Relaxed structures from a DFT study of the aqueous cleavage of the In-N bond of In(OH)2(H2O)-NHIn(OH)2(H2O) (a cluster model of InN) by HF with H3O⁺; 3 further explicit waters, its parts already together

They can include metastable forms and fragments. Learned potentials proposed many of the starting structures.

The reactants' complex (1 F, 19 H, 2 In, 1 N and 10 O atoms, charge +1, singlet), relaxed in B3LYP-D4 in a continuum of water:
33
pbc="F F F"
O 0.569 -2.441 3.067
In 0.1 -1.153 1.551
O 0.71 -2.842 0.152
O 1.718 0.022 0.709
N -1.611 -0.723 0.316
In -1.24 0.413 -1.494
O -1.262 -1.634 -2.613
O -2.581 1.015 -2.925
O -1.323 2.435 -0.481
F -0.529 2.713 1.88
O 2.055 2.389 1.865
O 0.848 0.513 -1.685
O -0.515 0.47 2.991
O 1.386 -1.988 -2.269
H 0.367 -2.026 3.919
H 1.389 -3.417 0.54
H 1.46 0.27 -0.243
H 1.889 0.894 1.175
H -2.06 -1.605 0.05
H -0.33 -1.96 -2.678
H -2.821 1.942 -2.774
H -1.009 2.532 0.483
H -2.199 2.848 -0.528
H -1.582 -1.549 -3.525
H 1.094 2.644 1.859
H 2.496 3.012 1.268
H 1.048 -2.573 -0.749
H -2.297 -0.221 0.888
H 1.152 1.318 -2.131
H -0.544 1.397 2.569
H 0.071 0.535 3.762
H 1.388 -0.994 -2.162
H 2.164 -2.237 -2.788

The products' complex (1 F, 19 H, 2 In, 1 N and 10 O atoms, charge +1, singlet), relaxed in B3LYP-D4 in a continuum of water:
33
pbc="F F F"
O 0.033 -0.64 3.11
In -0.399 -0.369 1.121
O 1.392 -0.831 -0.022
O 0.303 1.754 1.082
N -2.363 0.348 0.48
In -1.041 -0.825 -2.925
O -1.84 -2.418 -1.866
O -1.953 0.914 -2.272
O 0.994 -0.75 -2.54
F -1.373 -1.101 -4.918
O -1.087 -2.407 0.558
O -0.369 2.787 -1.254
O 2.929 1.069 1.212
O 2.609 -0.131 3.596
H -0.244 -1.523 3.4
H 2.108 -0.2 0.232
H 1.291 1.736 1.131
H 0.077 2.179 0.197
H -3.087 -0.363 0.619
H -1.656 -3.261 -2.309
H -2.666 1.196 -2.865
H 1.387 0.044 -2.937
H -2.341 0.594 -0.533
H 0.394 2.9 -1.84
H -0.397 -3.079 0.68
H -1.376 -2.461 -0.437
H -2.642 1.181 1.005
H -0.952 2.108 -1.701
H 1.263 -0.769 -1.044
H 3.773 1.523 1.072
H 2.949 0.686 2.131
H 2.644 0.45 4.371
H 1.639 -0.341 3.467

An intermediate (1 F, 19 H, 2 In, 1 N and 10 O atoms, charge +1, singlet), relaxed in B3LYP-D4 in a continuum of water:
33
pbc="F F F"
O -0.061 1.732 -3.646
In -0.172 0.836 -1.808
O -2.233 0.375 -1.132
O 0.193 -1.205 -2.36
N 1.042 0.525 -0.059
In 0.202 -0.925 1.362
O -1.747 -0.01 1.325
O 2.205 -1.996 1.147
O 0.88 0.603 2.978
F -0.178 -2.249 2.891
O -0.673 2.914 -0.825
O -0.91 2.432 1.842
O -0.495 -2.431 -0.197
O 2.545 -2.168 -1.485
H -0.16 2.691 -3.544
H -2.15 0.176 -0.116
H -0.14 -1.459 -3.233
H -0.308 -2.038 -1.12
H 1.203 1.41 0.429
H -2.396 -0.472 1.875
H 2.198 -2.888 1.53
H 0.657 0.335 3.884
H 0.347 1.415 2.798
H -1.499 3.006 2.354
H 2.399 -2.111 0.166
H -0.802 2.837 0.16
H 1.964 0.197 -0.36
H -1.396 1.563 1.718
H -2.567 -0.44 -1.542
H -1.486 3.314 -1.171
H -1.456 -2.559 -0.15
H 3.274 -1.622 -1.815
H 1.717 -1.788 -1.895
